Relaxed surfaces of MoFeSi (Pnma)

Miller indices refer to the conventional cell with roughly a = 6.0 Å, b = 3.6 Å, c = 6.9 Å. A slab's termination, or an adsorbate's site, needn't be the most stable one. Unless it was free, the lattice is the bulk crystal's, which may come from another functional.

A (210) slab (32 Fe, 32 Mo and 32 Si atoms), relaxed in RPBE:
96
Lattice="6.9584 0 0 0 19.0171 0 0 0 22.9777" pbc="T T F"
Si 0.844 4.096 7.268
Si 2.635 8.851 7.268
Si 0.844 13.605 7.268
Si 2.635 18.359 7.268
Mo 2.192 1.834 7.817
Mo 1.287 6.588 7.817
Mo 2.192 11.342 7.817
Mo 1.287 16.096 7.817
Fe 3.047 4.611 7.99
Fe 0.432 9.365 7.99
Fe 3.047 14.119 7.99
Fe 0.432 18.874 7.99
Fe 6.626 2.251 8.087
Fe 3.812 7.005 8.087
Fe 6.626 11.76 8.087
Fe 3.812 16.514 8.087
Si 4.433 2.818 8.349
Si 6.005 7.572 8.349
Si 4.433 12.326 8.349
Si 6.005 17.08 8.349
Mo 4.771 0.274 8.53
Mo 5.667 5.028 8.53
Mo 4.771 9.783 8.53
Mo 5.667 14.537 8.53
Si 0.806 1.319 9.813
Mo 1.21 3.917 9.836
Si 2.673 6.074 9.813
Mo 2.269 8.672 9.836
Si 0.806 10.828 9.813
Mo 1.21 13.426 9.836
Si 2.673 15.582 9.813
Mo 2.269 18.18 9.836
Fe 3.053 1.849 10.159
Fe 0.426 6.604 10.159
Fe 3.053 11.358 10.159
Fe 0.426 16.112 10.159
Fe 3.92 4.259 10.365
Fe 6.518 9.014 10.365
Fe 3.92 13.768 10.365
Fe 6.518 18.522 10.365
Mo 5.658 2.395 10.682
Mo 4.78 7.15 10.682
Mo 5.658 11.904 10.682
Mo 4.78 16.658 10.682
Si 4.345 0.146 11.033
Si 6.093 4.9 11.033
Si 4.345 9.654 11.033
Si 6.093 14.408 11.033
Si 2.613 3.215 11.945
Si 0.866 7.969 11.945
Si 2.613 12.724 11.945
Si 0.866 17.478 11.945
Mo 1.301 0.965 12.296
Mo 2.179 5.72 12.296
Mo 1.301 10.474 12.296
Mo 2.179 15.228 12.296
Fe 0.441 3.855 12.613
Fe 3.039 8.61 12.613
Fe 0.441 13.364 12.613
Fe 3.039 18.118 12.613
Fe 3.906 1.511 12.818
Fe 6.532 6.266 12.818
Fe 3.906 11.02 12.818
Fe 6.532 15.774 12.818
Mo 4.689 4.198 13.142
Mo 5.748 8.952 13.142
Mo 4.689 13.706 13.142
Mo 5.748 18.46 13.142
Si 6.153 2.041 13.164
Si 4.285 6.796 13.164
Si 6.153 11.55 13.164
Si 4.285 16.304 13.164
Mo 2.187 3.087 14.447
Mo 1.292 7.841 14.447
Mo 2.187 12.595 14.447
Mo 1.292 17.349 14.447
Si 2.526 0.543 14.629
Si 0.953 5.297 14.629
Si 2.526 10.052 14.629
Si 0.953 14.806 14.629
Fe 0.333 1.11 14.891
Fe 3.147 5.864 14.891
Fe 0.333 10.618 14.891
Fe 3.147 15.372 14.891
Fe 6.526 3.504 14.988
Fe 3.911 8.258 14.988
Fe 6.526 13.013 14.988
Fe 3.911 17.767 14.988
Mo 4.767 1.527 15.161
Mo 5.671 6.281 15.161
Mo 4.767 11.036 15.161
Mo 5.671 15.79 15.161
Si 4.323 4.019 15.71
Si 6.115 8.773 15.71
Si 4.323 13.527 15.71
Si 6.115 18.281 15.71

A (210) slab with N added as an adsorbate (32 Fe, 32 Mo, 1 N and 32 Si atoms), relaxed in RPBE with the first 56 atoms held:
97
Lattice="6.9584 0 0 0 19.0171 0 0 0 22.9777" pbc="T T F"
Si 0.844 4.096 6.018
Si 2.635 8.851 6.018
Si 0.844 13.605 6.018
Si 2.635 18.359 6.018
Mo 2.192 1.834 6.567
Mo 1.287 6.588 6.567
Mo 2.192 11.342 6.567
Mo 1.287 16.096 6.567
Fe 3.047 4.611 6.74
Fe 0.432 9.365 6.74
Fe 3.047 14.119 6.74
Fe 0.432 18.874 6.74
Fe 6.626 2.251 6.837
Fe 3.812 7.005 6.837
Fe 6.626 11.76 6.837
Fe 3.812 16.514 6.837
Si 4.433 2.818 7.099
Si 6.005 7.572 7.099
Si 4.433 12.326 7.099
Si 6.005 17.08 7.099
Mo 4.771 0.274 7.28
Mo 5.667 5.028 7.28
Mo 4.771 9.783 7.28
Mo 5.667 14.537 7.28
Si 0.806 1.319 8.563
Mo 1.21 3.917 8.586
Si 2.673 6.074 8.563
Mo 2.269 8.672 8.586
Si 0.806 10.828 8.563
Mo 1.21 13.426 8.586
Si 2.673 15.582 8.563
Mo 2.269 18.18 8.586
Fe 3.053 1.849 8.909
Fe 0.426 6.604 8.909
Fe 3.053 11.358 8.909
Fe 0.426 16.112 8.909
Fe 3.92 4.259 9.115
Fe 6.518 9.014 9.115
Fe 3.92 13.768 9.115
Fe 6.518 18.522 9.115
Mo 5.658 2.395 9.432
Mo 4.78 7.15 9.432
Mo 5.658 11.904 9.432
Mo 4.78 16.658 9.432
Si 4.345 0.146 9.783
Si 6.093 4.9 9.783
Si 4.345 9.654 9.783
Si 6.093 14.408 9.783
Si 2.613 3.215 10.695
Si 0.866 7.969 10.695
Si 2.613 12.724 10.695
Si 0.866 17.478 10.695
Mo 1.301 0.965 11.046
Mo 2.179 5.72 11.046
Mo 1.301 10.474 11.046
Mo 2.179 15.228 11.046
Fe 3.052 18.098 11.347
Fe 0.431 3.835 11.367
Fe 3.034 8.617 11.359
Fe 0.437 13.354 11.361
Fe 3.902 1.526 11.593
Fe 6.529 6.273 11.554
Fe 3.903 11.015 11.575
Fe 6.531 15.767 11.566
Mo 4.686 4.219 11.869
Si 4.282 6.806 11.906
Mo 5.749 8.953 11.882
Si 6.15 11.547 11.916
Mo 4.686 13.698 11.891
Si 4.292 16.29 11.917
Mo 5.74 18.465 11.879
Si 6.174 2.05 11.967
Mo 1.294 7.831 13.194
Mo 2.174 12.568 13.196
Mo 1.265 17.304 13.205
Si 2.552 0.437 13.3
Mo 2.217 3.034 13.31
Si 0.927 5.296 13.303
Si 2.523 10.035 13.384
Si 0.951 14.778 13.363
Fe 3.121 5.846 13.604
Fe 0.329 10.605 13.638
Fe 3.145 15.333 13.636
Fe 0.364 1.041 13.739
Fe 3.911 8.241 13.742
Fe 6.518 12.999 13.748
Fe 3.913 17.702 13.749
Mo 4.713 1.474 13.881
Fe 6.571 3.492 13.862
Mo 5.661 6.27 13.891
Mo 4.765 11.008 13.912
Mo 5.66 15.715 13.919
Si 4.332 4.018 14.447
Si 6.117 8.753 14.45
Si 4.302 13.484 14.466
Si 6.092 18.215 14.455
N 0.823 2.483 14.657

A (210) slab with N added as an adsorbate (32 Fe, 32 Mo, 1 N and 32 Si atoms), relaxed in RPBE with the first 56 atoms held:
97
Lattice="6.9584 0 0 0 19.0171 0 0 0 22.9777" pbc="T T F"
Si 0.844 4.096 6.018
Si 2.635 8.851 6.018
Si 0.844 13.605 6.018
Si 2.635 18.359 6.018
Mo 2.192 1.834 6.567
Mo 1.287 6.588 6.567
Mo 2.192 11.342 6.567
Mo 1.287 16.096 6.567
Fe 3.047 4.611 6.74
Fe 0.432 9.365 6.74
Fe 3.047 14.119 6.74
Fe 0.432 18.874 6.74
Fe 6.626 2.251 6.837
Fe 3.812 7.005 6.837
Fe 6.626 11.76 6.837
Fe 3.812 16.514 6.837
Si 4.433 2.818 7.099
Si 6.005 7.572 7.099
Si 4.433 12.326 7.099
Si 6.005 17.08 7.099
Mo 4.771 0.274 7.28
Mo 5.667 5.028 7.28
Mo 4.771 9.783 7.28
Mo 5.667 14.537 7.28
Si 0.806 1.319 8.563
Mo 1.21 3.917 8.586
Si 2.673 6.074 8.563
Mo 2.269 8.672 8.586
Si 0.806 10.828 8.563
Mo 1.21 13.426 8.586
Si 2.673 15.582 8.563
Mo 2.269 18.18 8.586
Fe 3.053 1.849 8.909
Fe 0.426 6.604 8.909
Fe 3.053 11.358 8.909
Fe 0.426 16.112 8.909
Fe 3.92 4.259 9.115
Fe 6.518 9.014 9.115
Fe 3.92 13.768 9.115
Fe 6.518 18.522 9.115
Mo 5.658 2.395 9.432
Mo 4.78 7.15 9.432
Mo 5.658 11.904 9.432
Mo 4.78 16.658 9.432
Si 4.345 0.146 9.783
Si 6.093 4.9 9.783
Si 4.345 9.654 9.783
Si 6.093 14.408 9.783
Si 2.613 3.215 10.695
Si 0.866 7.969 10.695
Si 2.613 12.724 10.695
Si 0.866 17.478 10.695
Mo 1.301 0.965 11.046
Mo 2.179 5.72 11.046
Mo 1.301 10.474 11.046
Mo 2.179 15.228 11.046
Fe 0.43 3.848 11.355
Fe 3.052 8.558 11.365
Fe 0.438 13.359 11.36
Fe 3.043 18.113 11.361
Fe 6.53 6.279 11.541
Fe 3.901 1.509 11.57
Fe 3.888 11.002 11.576
Fe 6.533 15.769 11.571
Si 6.142 2.044 11.924
Mo 4.704 4.24 11.898
Mo 5.756 8.944 11.883
Si 6.141 11.546 11.906
Mo 4.687 13.707 11.884
Si 4.29 16.305 11.917
Mo 5.756 18.46 11.886
Si 4.311 6.784 11.989
Mo 2.15 3.05 13.203
Mo 1.141 7.86 13.18
Mo 2.184 12.583 13.195
Mo 1.313 17.317 13.194
Si 0.881 5.28 13.325
Si 2.518 0.516 13.36
Si 2.512 10.03 13.357
Si 0.954 14.789 13.375
Fe 0.327 1.066 13.632
Fe 0.344 10.637 13.618
Fe 3.147 15.358 13.634
Fe 3.112 5.777 13.731
Fe 6.513 13.01 13.738
Fe 6.519 3.454 13.753
Fe 3.883 8.253 13.825
Fe 3.92 17.754 13.754
Mo 4.783 1.376 13.916
Mo 4.75 11.044 13.903
Mo 5.665 15.748 13.914
Mo 5.609 6.24 14.112
Si 4.305 3.843 14.408
Si 6.115 8.849 14.464
Si 4.31 13.514 14.46
Si 6.151 18.213 14.466
N 3.864 6.874 14.91
